Relaxed point defects in WP8O12 (R-3m)

Each is one defect in a periodic cell, named by the atoms that it adds and removes. Nearby atoms may have rearranged, and its site needn't be the most stable one. Unless it was free, the lattice is the bulk crystal's, which may come from another functional.

One interstitial P atom (O48P33W4, charge -1), loosely relaxed in r2SCAN+rVV10:
85
Lattice="-6.2001 -3.5796 8.4919 0 7.1593 8.4919 -6.2001 3.5796 -8.4919" pbc="T T T"
O -4.597 2.748 -5.476
O -7.606 2.715 -5.436
P -5.057 4.258 -4.995
P -7.176 4.04 -4.552
O -6.19 5.715 -1.577
P -7.767 0.929 -1.492
P -4.57 0.941 -1.494
O -8.067 2.52 -1.502
O -4.302 2.533 -1.547
P -3.026 3.547 -1.514
P -7.713 6.286 -1.45
P -4.658 6.287 -1.488
P -10.795 0.867 -1.395
P -1.546 0.902 -1.436
P -9.35 3.512 -1.362
P -6.185 8.909 -1.423
W -6.165 0.022 -0.027
W -6.181 10.691 0.034
W -9.28 5.358 0.056
O -9.238 -0.448 1.186
O -3.108 -0.361 1.379
O -4.922 2.849 1.433
P -4.645 4.446 1.441
O -6.162 5.018 1.426
O -4.28 8.123 1.443
O -8.051 8.206 1.362
P -6.176 1.836 1.459
O -7.42 2.867 1.464
P -7.679 4.463 1.493
O -11.128 2.906 1.707
O -1.106 1.76 2.944
O -7.505 -0.713 2.986
O -4.94 -0.745 3.03
O -6.18 1.465 3.046
O -1.804 4.474 2.97
O -4.342 4.626 3.034
O -2.954 6.761 3.038
O -10.524 4.745 3.147
O -7.964 4.67 3.085
O -9.226 6.901 3.079
P -3 5.265 3.741
P -6.225 -0.016 3.753
P -9.221 5.437 3.833
P -9.215 1.841 4.662
P -6.15 7.145 4.687
P -3.218 1.717 4.786
O -9.132 0.371 5.417
O -10.439 2.652 5.438
O -6.154 5.674 5.432
O -7.421 7.9 5.415
O -4.868 7.869 5.406
O -4.457 2.546 5.499
O -1.973 2.548 5.498
O -7.915 2.568 5.463
O -3.417 0.29 5.583
O -8.016 -1.089 6.984
P -7.688 2.735 7.04
O -1.235 4.294 7.03
P -6.164 5.344 7.028
O -9.265 7.492 7.003
P -4.679 2.72 7.096
O -11.145 4.288 7.103
O -7.416 4.335 7.087
O -4.921 4.322 7.109
O -3.073 7.51 7.068
O -6.185 2.166 7.192
O -4.342 -1.133 7.293
W -9.274 1.78 8.462
O -7.232 -0.61 9.521
P -7.627 0.86 9.856
P -9.204 3.556 9.945
O -7.967 4.603 9.923
P -10.738 6.121 9.896
P -7.734 6.204 9.877
P -4.61 6.238 9.93
P -1.594 6.21 9.944
O -6.152 1.544 10.028
P -3.096 3.619 9.97
O -4.348 4.641 9.95
P -4.674 0.899 10.054
P -6.161 -1.809 10.168
P -6.153 3.574 13.237
O -6.124 2.101 13.952
O -7.45 4.265 13.953
O -4.921 4.373 13.99

One interstitial P atom (O48P33W4, charge -2, atomic moments summing to 0.6 μB), loosely relaxed in r2SCAN+rVV10:
85
Lattice="-6.2001 -3.5796 8.4919 0 7.1593 8.4919 -6.2001 3.5796 -8.4919" pbc="T T T"
O -7.527 2.754 -5.479
O -6.345 5.003 -5.373
O -5.04 2.777 -5.343
P -6.373 3.515 -4.642
P -10.697 0.961 -1.706
O -8.022 2.575 -1.739
P -7.947 0.943 -1.47
O -4.347 2.471 -1.455
P -3.118 3.515 -1.472
O -6.227 5.725 -1.49
P -7.744 6.346 -1.485
P -4.716 6.267 -1.488
P -4.574 0.859 -1.406
P -1.553 0.927 -1.397
P -6.155 8.919 -1.402
P -9.387 3.189 -1.026
W -12.275 0.063 0.027
W -3.148 5.341 -0.009
P -9.502 1.528 0.293
O -3.04 -0.321 1.343
O -8.001 8.258 1.323
O -1.289 2.879 1.436
O -6.217 5.039 1.439
P -6.206 1.808 1.501
O -4.953 2.842 1.454
P -4.719 4.44 1.468
P -7.74 4.473 1.487
O -4.377 8.17 1.46
O -7.406 2.89 1.559
O -11.278 3.013 1.829
O -9.234 -0.584 1.886
O -4.751 -0.696 3.036
O -1.851 4.654 3.048
O -9.159 6.958 3.028
O -7.243 -0.941 3.137
O -6.188 1.413 3.081
O -4.42 4.644 3.053
O -8.061 4.671 3.077
O -10.632 4.918 3.116
O -3.137 6.814 3.074
P -6.018 -0.058 3.824
P -3.138 5.337 3.799
P -9.266 5.529 3.808
P -3.043 2.069 4.485
P -9.304 1.767 4.691
P -6.062 7.131 4.732
O -2.816 0.638 4.82
O -9.311 0.293 5.425
O -10.583 2.505 5.41
O -8.041 2.502 5.432
O -4.46 2.547 5.437
O -7.19 7.983 5.396
O -1.865 2.904 5.476
O -6.195 5.639 5.474
O -4.694 7.705 5.512
O -9.285 7.441 6.277
O -4.363 -1.003 6.447
P -7.739 2.681 7.032
P -4.715 2.666 6.976
O -11.115 4.291 7.028
O -8.042 -1.056 7.057
O -6.246 2.102 7.079
O -7.488 4.273 7.055
O -4.996 4.265 7.137
P -6.224 5.294 7.051
O -1.178 4.33 7.308
O -3.051 7.527 7.303
W -3.131 1.774 8.521
W -6.224 7.131 8.534
O -6.269 1.532 9.927
P -3.05 3.649 9.905
O -8.009 4.521 9.946
O -4.297 4.678 9.902
P -4.566 6.277 9.917
P -1.536 6.263 9.9
P -7.754 0.896 9.954
P -4.737 0.998 10.04
P -9.319 3.57 9.974
P -6.21 -1.687 10.063
P -7.71 6.114 10.075
P -10.778 6.192 10.101
P -6.404 3.48 13.172
O -5.136 4.27 13.7
O -6.309 2.046 13.997
O -7.629 4.229 14.002

One interstitial O atom (O49P32W4, charge +2), loosely relaxed in r2SCAN+rVV10:
85
Lattice="-6.2001 -3.5796 8.4919 0 7.1593 8.4919 -6.2001 3.5796 -8.4919" pbc="T T T"
O -7.585 2.931 -5.467
O -5.064 2.734 -5.405
O -6.156 5.042 -5.444
P -6.281 3.595 -4.694
O -8.053 2.593 -1.906
P -7.945 1.01 -1.76
P -10.864 0.939 -1.621
P -9.329 3.585 -1.59
P -4.659 0.961 -1.46
P -3.102 3.528 -1.455
P -7.681 6.282 -1.467
P -4.669 6.274 -1.462
P -6.164 8.887 -1.468
P -1.661 0.853 -1.406
O -4.41 2.531 -1.41
O -6.178 5.704 -1.448
O -8.183 1.001 -0.125
W -6.461 0.119 -0.01
W -9.278 5.366 -0.008
O -3.143 -0.313 1.354
O -11.113 2.846 1.43
O -1.213 2.843 1.44
O -6.167 5 1.443
O -4.322 8.203 1.45
O -8.1 8.262 1.442
O -4.911 2.827 1.523
P -7.694 4.492 1.5
P -4.649 4.461 1.495
O -7.417 2.864 1.614
P -6.176 1.9 1.683
O -9.291 -0.406 1.756
O -9.388 6.882 3.035
O -4.878 -0.726 3.056
O -10.548 4.611 3.051
O -4.363 4.624 3.08
O -1.803 4.613 3.065
O -7.998 4.746 3.071
O -3.111 6.814 3.089
O -6.132 1.446 3.217
O -7.372 -0.825 3.261
P -3.069 5.335 3.812
P -9.33 5.41 3.792
P -6.084 -0.042 3.94
P -6.108 7.121 4.627
P -9.291 1.776 4.714
P -3.144 1.975 4.694
O -7.407 7.897 5.178
O -3.314 0.481 5.359
O -10.553 2.51 5.44
O -1.801 2.541 5.432
O -9.294 0.295 5.453
O -8.004 2.511 5.452
O -4.353 2.779 5.484
O -6.183 5.685 5.465
O -4.894 7.866 5.478
O -9.379 7.525 6.435
O -4.333 -1.064 6.991
P -7.709 2.698 7.035
O -11.12 4.287 7.04
P -6.25 5.323 7.014
O -8.106 -1.133 7.057
O -6.171 2.207 7.059
P -4.667 2.785 7.071
O -7.489 4.33 7.069
O -1.218 4.293 7.07
O -4.982 4.394 7.222
O -3.215 7.497 7.262
W -9.273 1.775 8.509
W -12.366 7.147 8.485
P -6.158 -1.753 9.95
O -6.172 1.428 9.937
P -3.107 3.614 9.942
O -4.399 4.666 9.874
P -1.583 6.267 9.932
P -7.679 0.853 9.967
P -4.662 0.856 9.953
P -9.301 3.576 9.998
O -8.013 4.613 10.037
P -10.835 6.203 10.02
P -4.575 6.222 9.998
P -7.834 6.17 10.23
P -6.416 3.534 13.185
O -5.238 4.473 13.843
O -6.18 2.095 13.925
O -7.725 4.135 13.994

One interstitial O atom (O49P32W4, charge +4, atomic moments summing to 1.6 μB), loosely relaxed in r2SCAN+rVV10:
85
Lattice="-6.2001 -3.5796 8.4919 0 7.1593 8.4919 -6.2001 3.5796 -8.4919" pbc="T T T"
O -7.501 2.737 -5.407
O -4.934 2.775 -5.395
O -6.242 4.935 -5.342
P -6.23 3.434 -4.637
P -10.837 0.877 -1.455
P -7.805 0.928 -1.48
P -4.627 0.96 -1.465
O -8.087 2.54 -1.488
P -9.36 3.474 -1.547
P -3.044 3.496 -1.507
P -7.682 6.246 -1.535
P -4.738 6.249 -1.534
P -6.213 8.888 -1.451
P -1.6 0.881 -1.45
O -4.327 2.569 -1.44
O -6.208 5.622 -1.436
W -6.211 0.059 0.003
W -6.221 10.711 0.039
O -6.172 5.096 1.211
P -7.651 4.524 1.439
O -8.107 8.166 1.44
O -9.335 -0.355 1.461
O -3.114 -0.378 1.469
P -6.2 1.872 1.494
O -4.939 2.921 1.466
O -7.435 2.951 1.478
P -4.709 4.49 1.457
O -4.369 8.196 1.466
O -10.86 2.509 1.681
P -10.385 3.984 1.698
P -1.804 4.231 1.727
O -4.546 4.798 3.029
O -7.834 4.869 3.005
O -7.5 -0.687 3.063
O -4.952 -0.717 3.067
O -6.199 1.518 3.066
O -9.454 6.824 3.089
O -3.018 6.829 3.081
O -10.308 4.408 3.213
O -2.07 4.448 3.264
P -6.219 0.023 3.801
P -9.118 5.432 3.867
P -3.296 5.439 3.885
P -9.31 1.741 4.636
P -3.1 1.753 4.622
P -6.196 7.248 4.688
O -8.094 2.63 5.336
O -4.32 2.631 5.333
O -9.212 0.317 5.42
O -3.201 0.315 5.385
O -10.602 2.435 5.428
O -1.812 2.434 5.425
O -6.172 5.764 5.413
O -7.501 7.919 5.426
O -4.932 7.976 5.44
O -6.204 2.211 6.915
P -7.689 2.832 6.867
P -4.72 2.823 6.866
O -7.447 4.382 6.981
O -4.941 4.375 7.003
P -6.193 5.439 6.993
O -8.011 -1.072 7.102
O -4.406 -1.076 7.068
O -11.164 4.224 7.077
O -1.258 4.222 7.067
O -9.314 7.522 7.061
O -3.124 7.538 7.067
W -3.214 1.727 8.52
W -9.19 1.776 8.53
O -5.087 1.299 9.327
O -7.362 1.897 9.582
O -8.05 4.68 9.943
O -4.423 4.655 9.928
P -9.288 3.7 10.018
P -3.193 3.667 10.02
P -10.833 6.227 9.998
P -1.615 6.201 9.99
P -7.805 6.293 9.971
P -4.646 6.277 9.975
P -6.114 -1.883 10.078
O -7.119 -0.595 10.111
P -6.22 3.559 13.209
O -4.944 4.279 13.948
O -6.211 2.062 13.962
O -7.492 4.288 13.952

One interstitial O atom (O49P32W4, charge +3, atomic moments summing to 0.8 μB), loosely relaxed in r2SCAN+rVV10:
85
Lattice="-6.2001 -3.5796 8.4919 0 7.1593 8.4919 -6.2001 3.5796 -8.4919" pbc="T T T"
O -7.509 2.776 -5.402
O -4.943 2.786 -5.398
O -6.224 4.962 -5.367
P -6.236 3.472 -4.647
P -10.84 0.877 -1.461
P -1.594 0.866 -1.451
P -7.825 0.957 -1.464
P -4.628 0.956 -1.458
P -9.399 3.522 -1.467
P -3.035 3.489 -1.511
P -7.706 6.202 -1.483
P -4.754 6.232 -1.543
P -6.229 8.861 -1.453
O -8.128 2.545 -1.433
O -4.321 2.565 -1.432
O -6.21 5.595 -1.447
W -6.222 0.07 0.004
W -6.222 10.683 0.041
O -6.132 5.101 1.186
P -4.692 4.48 1.447
P -7.632 4.569 1.411
O -9.338 -0.359 1.466
O -3.121 -0.367 1.461
P -6.208 1.885 1.492
O -4.923 2.911 1.469
O -7.414 2.978 1.484
O -8.115 8.177 1.482
O -4.371 8.192 1.482
O -10.879 2.535 1.63
O -0.96 2.957 1.565
P -10.373 4.014 1.666
P -1.801 4.228 1.703
O -4.528 4.787 3.025
O -7.76 4.919 2.985
O -7.5 -0.691 3.06
O -4.953 -0.714 3.065
O -6.208 1.518 3.066
O -9.475 6.789 3.071
O -3.008 6.821 3.077
O -10.176 4.307 3.218
O -2.047 4.445 3.243
P -6.215 0.025 3.798
P -9.073 5.413 3.845
P -3.278 5.423 3.873
P -9.317 1.733 4.628
P -3.098 1.742 4.663
P -6.211 7.271 4.698
O -8.099 2.628 5.321
O -4.339 2.631 5.346
O -9.207 0.307 5.416
O -3.225 0.321 5.433
O -10.609 2.416 5.418
O -1.83 2.46 5.446
O -6.18 5.784 5.416
O -7.499 7.959 5.439
O -4.932 7.984 5.445
O -6.222 2.211 6.925
P -7.698 2.839 6.854
P -4.725 2.812 6.884
O -7.463 4.392 6.962
O -4.964 4.373 7.002
P -6.2 5.443 6.996
O -8.006 -1.084 7.094
O -4.428 -1.099 7.063
O -11.161 4.21 7.066
O -1.244 4.201 7.076
O -9.319 7.506 7.059
O -3.124 7.531 7.065
W -3.159 1.746 8.502
W -9.192 1.774 8.517
O -5.121 1.411 9.501
O -7.372 1.896 9.549
O -8.053 4.678 9.937
O -4.418 4.658 9.933
P -6.098 -1.875 10.044
P -3.191 3.637 9.992
P -9.291 3.697 10.015
P -10.839 6.226 9.997
P -1.625 6.199 9.993
P -7.806 6.294 9.969
P -4.646 6.265 9.969
P -6.216 3.536 13.205
O -7.492 4.273 13.95
O -4.946 4.257 13.938
O -6.22 2.045 13.954

W in place of one P atom (O48P31W5, charge +1), loosely relaxed in r2SCAN+rVV10:
84
Lattice="-6.2001 -3.5796 8.4919 0 7.1593 8.4919 -6.2001 3.5796 -8.4919" pbc="T T T"
W -6.201 3.658 -8.372
O -7.493 2.59 -5.382
O -4.914 2.59 -5.382
O -6.203 4.678 -5.059
P -6.204 3.127 -4.529
P -7.781 0.916 -1.452
P -4.623 0.917 -1.452
O -8.048 2.511 -1.477
O -4.357 2.512 -1.476
P -9.269 3.564 -1.491
P -3.134 3.564 -1.492
O -6.199 5.755 -1.523
P -7.716 6.302 -1.516
P -4.681 6.301 -1.513
P -6.199 8.892 -1.528
P -10.79 0.968 -1.448
P -1.614 0.966 -1.45
W -6.2 0.017 0.013
O -8.059 8.227 1.292
O -4.343 8.225 1.297
O -10.894 2.882 1.37
O -7.447 2.883 1.428
O -4.952 2.88 1.426
O -1.51 2.883 1.377
P -7.707 4.476 1.44
P -4.692 4.473 1.44
O -6.199 5.049 1.423
O -9.314 -0.347 1.511
O -3.089 -0.346 1.511
P -6.202 1.856 1.467
O -4.369 4.648 3.031
O -10.578 4.71 3.025
O -8.028 4.653 3.031
O -1.818 4.718 3.026
O -9.25 6.883 3.016
O -3.151 6.881 3.017
O -7.471 -0.723 3.078
O -4.933 -0.725 3.077
O -6.2 1.498 3.057
P -6.201 0.032 3.801
P -9.278 5.42 3.762
P -3.122 5.418 3.764
P -9.283 1.811 4.671
P -3.118 1.807 4.671
P -6.201 7.121 4.725
O -9.319 0.336 5.408
O -3.086 0.333 5.409
O -8.005 2.533 5.402
O -4.393 2.536 5.403
O -10.548 2.58 5.394
O -1.848 2.568 5.392
O -6.2 5.66 5.445
O -7.49 7.839 5.46
O -4.912 7.841 5.459
O -8.062 -1.038 7.045
O -6.199 2.143 7.038
P -7.709 2.715 6.996
P -4.69 2.716 6.997
O -11.148 4.334 7.018
O -1.252 4.334 7.002
P -6.201 5.325 7.042
O -4.344 -1.035 7.052
O -7.452 4.304 7.053
O -4.951 4.304 7.054
O -9.312 7.523 7.095
O -3.093 7.521 7.095
W -9.312 1.824 8.451
W -3.088 1.826 8.451
P -7.768 0.928 9.925
P -4.626 0.927 9.922
O -6.198 1.316 9.874
P -9.294 3.636 9.915
P -3.107 3.634 9.912
O -8.049 4.663 9.943
O -4.351 4.662 9.941
P -10.802 6.209 10.009
P -1.602 6.21 10.008
P -7.785 6.255 9.984
P -4.618 6.252 9.984
W -6.201 -1.722 10.221
P -6.198 3.637 13.197
O -6.192 2.148 13.9
O -7.476 4.322 13.962
O -4.927 4.332 13.963

W in place of one P atom (O48P31W5, charge -1), loosely relaxed in r2SCAN+rVV10:
84
Lattice="-6.2001 -3.5796 8.4919 0 7.1593 8.4919 -6.2001 3.5796 -8.4919" pbc="T T T"
W -6.202 3.575 -8.454
O -4.695 2.626 -5.497
O -7.72 2.651 -5.5
W -6.198 3.821 -5.132
O -6.19 4.538 -3.586
P -7.79 0.914 -1.502
P -4.612 0.911 -1.502
O -8.03 2.508 -1.486
O -4.374 2.507 -1.488
P -9.27 3.545 -1.494
P -3.133 3.544 -1.495
P -10.821 0.932 -1.438
P -1.581 0.93 -1.436
O -6.199 5.813 -1.377
P -7.718 6.353 -1.44
P -4.678 6.351 -1.443
P -6.199 8.97 -1.428
O -8.124 8.188 1.242
O -4.269 8.188 1.231
O -9.234 -0.366 1.292
O -3.169 -0.369 1.272
P -6.201 1.827 1.424
O -7.448 2.854 1.414
O -4.951 2.853 1.411
P -4.683 4.45 1.442
P -7.718 4.45 1.444
O -6.2 5.012 1.434
O -11.15 2.887 1.51
O -1.247 2.887 1.521
O -7.473 -0.733 3.011
O -4.919 -0.729 3.006
O -6.199 1.468 3.015
O -8.033 4.63 3.034
O -4.369 4.628 3.033
O -9.256 6.875 3.016
O -3.149 6.875 3.014
O -10.582 4.714 3.061
O -1.821 4.717 3.062
P -6.196 -0.004 3.743
P -9.291 5.41 3.766
P -3.114 5.411 3.767
P -9.334 1.832 4.701
P -3.063 1.834 4.703
P -6.201 7.152 4.669
O -9.353 0.35 5.411
O -3.044 0.353 5.413
O -7.994 2.49 5.405
O -4.402 2.494 5.408
O -6.203 5.672 5.396
O -7.477 7.884 5.397
O -4.923 7.88 5.397
O -10.504 2.675 5.469
O -1.89 2.674 5.471
O -8.08 -1.052 7.023
O -4.324 -1.049 7.019
O -6.199 2.116 7.039
P -7.71 2.679 6.998
P -4.69 2.682 7.001
O -7.448 4.28 7.014
O -4.956 4.282 7.013
P -6.203 5.309 6.986
O -9.302 7.518 7.027
O -3.101 7.515 7.025
O -11.147 4.359 7.074
O -1.252 4.359 7.078
W -6.204 7.154 8.439
W -9.285 1.774 8.474
W -3.115 1.776 8.474
O -6.199 1.479 9.936
P -9.25 3.598 9.906
P -3.147 3.598 9.908
O -7.993 4.62 9.929
O -4.403 4.62 9.927
P -10.73 6.19 9.909
P -7.748 6.219 9.904
P -4.654 6.218 9.898
P -1.673 6.193 9.905
P -7.699 0.867 9.96
P -4.7 0.869 9.957
P -6.196 -1.799 10.188
P -6.202 3.59 13.215
O -6.202 2.129 13.944
O -7.463 4.333 13.952
O -4.937 4.332 13.952

W in place of one P atom (O48P31W5, charge -3), loosely relaxed in r2SCAN+rVV10:
84
Lattice="-6.2001 -3.5796 8.4919 0 7.1593 8.4919 -6.2001 3.5796 -8.4919" pbc="T T T"
O -4.92 2.396 -5.494
O -7.456 2.708 -5.177
O -5.748 4.62 -4.898
P -6.032 3.126 -4.461
O -6.226 5.698 -1.58
P -10.821 0.823 -1.488
P -7.77 0.882 -1.469
P -1.52 0.972 -1.5
O -8.042 2.475 -1.479
O -4.365 2.493 -1.458
P -9.325 3.496 -1.462
P -3.144 3.561 -1.516
P -7.762 6.242 -1.538
P -4.73 6.316 -1.542
P -6.312 8.916 -1.501
P -4.569 0.882 -1.433
W -9.289 5.323 -0.042
O -4.338 8.221 1.133
O -7.868 8.169 1.18
O -1.492 3.086 1.328
O -9.341 -0.36 1.4
O -4.938 2.849 1.418
P -4.697 4.456 1.416
O -6.22 4.988 1.443
P -6.172 1.803 1.462
O -7.431 2.812 1.46
P -7.741 4.407 1.461
O -3.212 -0.216 1.772
W -0.214 1.677 1.799
P -1.587 -0.019 1.91
O -11.074 3.051 1.862
O -7.589 -0.679 3.047
O -8.082 4.574 3.037
O -4.356 4.624 3.005
O -1.824 4.851 3.024
O -8.993 6.948 3.028
O -3.26 6.919 2.964
O -5.093 -0.904 3.12
O -6.146 1.433 3.053
O -10.606 5.064 3.119
P -3.139 5.469 3.731
P -6.279 -0.039 3.799
P -9.216 5.56 3.79
P -9.335 1.822 4.636
P -3.177 1.715 4.674
P -6.135 7.112 4.72
O -1.889 2.453 5.349
O -9.394 0.348 5.379
O -3.168 0.26 5.413
O -8.006 2.499 5.383
O -4.427 2.487 5.433
O -10.535 2.65 5.365
O -6.153 5.634 5.445
O -7.402 7.833 5.446
O -4.838 7.784 5.474
O -1.322 4.253 6.874
O -4.336 -1.147 7.028
O -8.075 -1.014 6.957
P -4.69 2.647 7.04
P -7.735 2.696 6.973
O -11.243 4.311 6.981
O -7.452 4.29 7.021
P -6.181 5.292 7.041
O -9.258 7.454 6.984
O -6.23 2.116 7.051
O -4.954 4.252 7.075
O -3.05 7.536 7.113
W -6.171 -3.547 8.415
W -9.355 1.845 8.41
W -6.184 7.129 8.501
P -7.725 1.033 9.892
O -6.204 1.578 9.909
P -9.339 3.645 9.853
P -2.832 3.694 9.866
O -8.064 4.65 9.931
P -10.87 6.198 9.919
P -7.833 6.254 9.938
O -4.222 4.645 9.955
P -4.583 6.183 10.036
P -4.686 0.957 10.065
P -6.199 3.582 13.151
O -6.29 2.123 13.872
O -4.89 4.264 13.856
O -7.47 4.368 13.877

W in place of one P atom (O48P31W5, charge -2, atomic moments summing to 0.9 μB), loosely relaxed in r2SCAN+rVV10:
84
Lattice="-6.2001 -3.5796 8.4919 0 7.1593 8.4919 -6.2001 3.5796 -8.4919" pbc="T T T"
O -4.891 2.389 -5.474
O -7.425 2.679 -5.246
O -5.78 4.6 -4.953
P -6.034 3.102 -4.484
O -6.223 5.699 -1.566
P -10.805 0.871 -1.473
P -7.77 0.894 -1.459
P -1.554 0.965 -1.485
O -8.047 2.483 -1.465
O -4.368 2.491 -1.472
P -3.149 3.557 -1.514
P -7.762 6.23 -1.535
P -4.723 6.298 -1.539
P -6.307 8.876 -1.509
P -4.59 0.885 -1.44
P -9.313 3.52 -1.449
O -4.33 8.207 1.141
O -7.894 8.174 1.196
O -1.429 3.067 1.285
O -9.334 -0.369 1.419
O -4.951 2.855 1.41
P -4.707 4.459 1.417
O -6.225 5 1.443
P -6.19 1.817 1.461
O -7.445 2.829 1.459
P -7.746 4.425 1.466
O -3.188 -0.184 1.707
P -1.574 -0.162 1.8
W -0.168 1.695 1.778
O -11.076 3.07 1.807
O -8.086 4.591 3.042
O -4.366 4.623 3.007
O -1.831 4.794 3.016
O -3.232 6.899 2.968
O -9.034 6.956 3.038
O -5.043 -0.85 3.107
O -7.556 -0.699 3.052
O -6.166 1.449 3.052
O -10.619 5.047 3.121
P -3.138 5.442 3.73
P -6.256 -0.021 3.796
P -9.23 5.559 3.795
P -9.321 1.818 4.64
P -3.171 1.71 4.677
P -6.16 7.109 4.722
O -9.374 0.339 5.382
O -3.166 0.256 5.424
O -1.877 2.442 5.355
O -8.008 2.507 5.385
O -4.417 2.491 5.428
O -10.543 2.625 5.366
O -6.184 5.638 5.446
O -7.424 7.845 5.454
O -4.855 7.781 5.47
O -1.319 4.254 6.868
O -8.078 -1.03 6.983
O -6.226 2.119 7.043
P -7.731 2.696 6.976
P -4.692 2.662 7.031
O -11.234 4.304 6.988
O -7.457 4.289 7.036
P -6.193 5.298 7.042
O -9.276 7.474 7.012
O -4.343 -1.12 7.072
O -4.96 4.264 7.061
O -3.064 7.527 7.116
W -9.344 1.832 8.418
W -3.093 1.767 8.447
W -6.181 -3.538 8.476
W -6.188 7.139 8.508
P -7.721 1.022 9.889
O -6.214 1.593 9.91
P -9.323 3.632 9.861
P -2.862 3.697 9.88
O -8.055 4.642 9.934
P -10.848 6.178 9.934
P -7.82 6.243 9.948
O -4.231 4.667 9.955
P -4.581 6.206 10.018
P -4.691 0.991 10.057
P -6.204 3.601 13.168
O -6.262 2.138 13.891
O -7.482 4.35 13.902
O -4.915 4.303 13.896

W in place of one O atom (O47P32W5, charge +2, atomic moments summing to 1.8 μB), loosely relaxed in r2SCAN+rVV10:
84
Lattice="-6.2001 -3.5796 8.4919 0 7.1593 8.4919 -6.2001 3.5796 -8.4919" pbc="T T T"
O -7.483 2.786 -5.422
O -4.918 2.789 -5.421
O -6.202 4.971 -5.37
P -6.201 3.488 -4.668
P -10.822 0.9 -1.461
P -1.575 0.898 -1.46
P -7.798 0.969 -1.465
P -4.599 0.969 -1.464
P -9.371 3.535 -1.476
P -3.024 3.534 -1.476
P -7.698 6.28 -1.464
P -4.703 6.278 -1.462
P -6.2 8.902 -1.457
O -8.098 2.562 -1.41
O -4.3 2.563 -1.409
O -6.201 5.682 -1.354
W -6.201 0.038 -0.009
W -6.196 10.712 0.009
O -3.094 -0.347 1.45
O -7.45 2.906 1.435
O -4.948 2.906 1.436
O -6.2 5.068 1.354
O -8.085 8.214 1.438
O -4.311 8.215 1.441
O -9.304 -0.345 1.452
P -6.2 1.869 1.466
P -7.703 4.483 1.463
P -4.698 4.484 1.466
O -11.117 2.748 1.559
O -1.28 2.756 1.563
O -7.982 4.717 3.031
O -4.419 4.718 3.034
O -7.473 -0.682 3.059
O -4.926 -0.681 3.059
O -6.201 1.527 3.05
O -9.356 6.852 3.076
O -3.041 6.852 3.075
O -10.511 4.56 3.154
O -1.892 4.559 3.159
P -6.2 0.05 3.793
P -9.257 5.398 3.829
P -3.144 5.4 3.832
P -9.356 1.759 4.667
P -3.046 1.759 4.667
P -6.198 7.287 4.686
O -9.235 0.322 5.43
O -3.162 0.321 5.429
O -8.085 2.606 5.354
O -4.318 2.602 5.355
O -6.198 5.789 5.387
O -7.478 7.987 5.438
O -4.918 7.989 5.438
O -10.623 2.454 5.46
O -1.779 2.457 5.458
P -7.805 2.821 6.915
P -4.595 2.82 6.916
O -6.202 2.193 7
O -1.248 4.272 7.05
O -7.452 4.375 6.959
O -4.949 4.373 6.959
P -6.199 5.427 6.961
O -9.298 7.535 7.046
O -3.1 7.535 7.046
O -7.996 -1.069 7.055
O -4.402 -1.066 7.057
O -11.154 4.271 7.057
W -9.202 1.815 8.503
W -3.204 1.826 8.502
W -6.2 2.145 9.115
O -7.999 4.675 9.947
O -4.398 4.674 9.949
P -6.202 -1.82 10.032
P -9.251 3.654 9.987
P -3.146 3.655 9.989
P -10.807 6.227 9.974
P -1.59 6.227 9.972
P -7.781 6.295 9.964
P -4.618 6.295 9.964
P -7.797 0.748 10.059
P -4.598 0.74 10.054
P -6.198 3.557 13.207
O -6.196 2.082 13.938
O -7.468 4.293 13.929
O -4.928 4.295 13.929

W in place of one O atom (O47P32W5, charge +4), loosely relaxed in r2SCAN+rVV10:
84
Lattice="-6.2001 -3.5796 8.4919 0 7.1593 8.4919 -6.2001 3.5796 -8.4919" pbc="T T T"
O -4.913 2.749 -5.437
O -7.487 2.76 -5.434
O -6.189 4.941 -5.35
P -6.197 3.444 -4.67
P -10.828 0.888 -1.474
P -1.58 0.881 -1.481
P -7.805 0.972 -1.484
P -4.602 0.968 -1.483
P -9.386 3.504 -1.514
P -3.018 3.499 -1.517
P -7.69 6.276 -1.471
P -4.707 6.275 -1.467
O -8.101 2.574 -1.414
O -4.301 2.57 -1.412
O -6.198 5.664 -1.367
P -6.197 8.898 -1.438
W -6.196 0.037 -0.013
W -6.201 10.72 0.013
O -6.195 5.056 1.296
O -9.291 -0.392 1.436
O -3.112 -0.385 1.445
O -7.456 2.904 1.42
O -4.942 2.898 1.423
O -8.112 8.196 1.392
O -4.29 8.186 1.389
P -6.202 1.862 1.467
P -7.7 4.471 1.461
P -4.693 4.464 1.461
O -11.144 2.808 1.617
O -1.25 2.804 1.623
O -6.204 1.514 3.042
O -7.96 4.731 3.016
O -4.432 4.722 3.016
O -7.472 -0.7 3.053
O -4.934 -0.701 3.056
O -9.334 6.866 3.079
O -3.064 6.861 3.076
O -10.49 4.584 3.216
O -1.904 4.583 3.219
P -6.205 0.034 3.795
P -9.21 5.424 3.856
P -3.186 5.422 3.856
P -9.327 1.759 4.652
P -3.072 1.76 4.651
P -6.203 7.326 4.654
O -8.044 2.591 5.35
O -4.351 2.602 5.35
O -6.206 5.819 5.345
O -9.243 0.317 5.407
O -3.167 0.321 5.408
O -7.485 8.004 5.426
O -4.92 8.003 5.425
O -10.579 2.463 5.482
O -1.815 2.458 5.478
P -7.769 2.862 6.892
P -4.628 2.87 6.891
O -7.461 4.411 6.915
O -4.945 4.418 6.921
P -6.206 5.467 6.91
O -7.982 -1.072 7.032
O -4.422 -1.066 7.031
O -9.3 7.542 7.038
O -3.105 7.535 7.033
O -6.197 2.264 7.097
O -11.15 4.252 7.105
O -1.247 4.254 7.09
W -9.076 1.797 8.516
W -3.314 1.801 8.507
W -6.197 2.3 9.269
O -7.941 4.619 9.939
O -4.46 4.618 9.932
P -9.234 3.647 9.996
P -3.163 3.651 9.999
P -10.798 6.206 9.966
P -1.602 6.216 9.967
P -7.764 6.284 9.959
P -4.636 6.285 9.965
P -6.194 -1.804 10.071
P -7.75 0.791 10.143
P -4.642 0.795 10.139
P -6.196 3.516 13.207
O -7.471 4.256 13.912
O -4.932 4.267 13.915
O -6.19 2.049 13.957
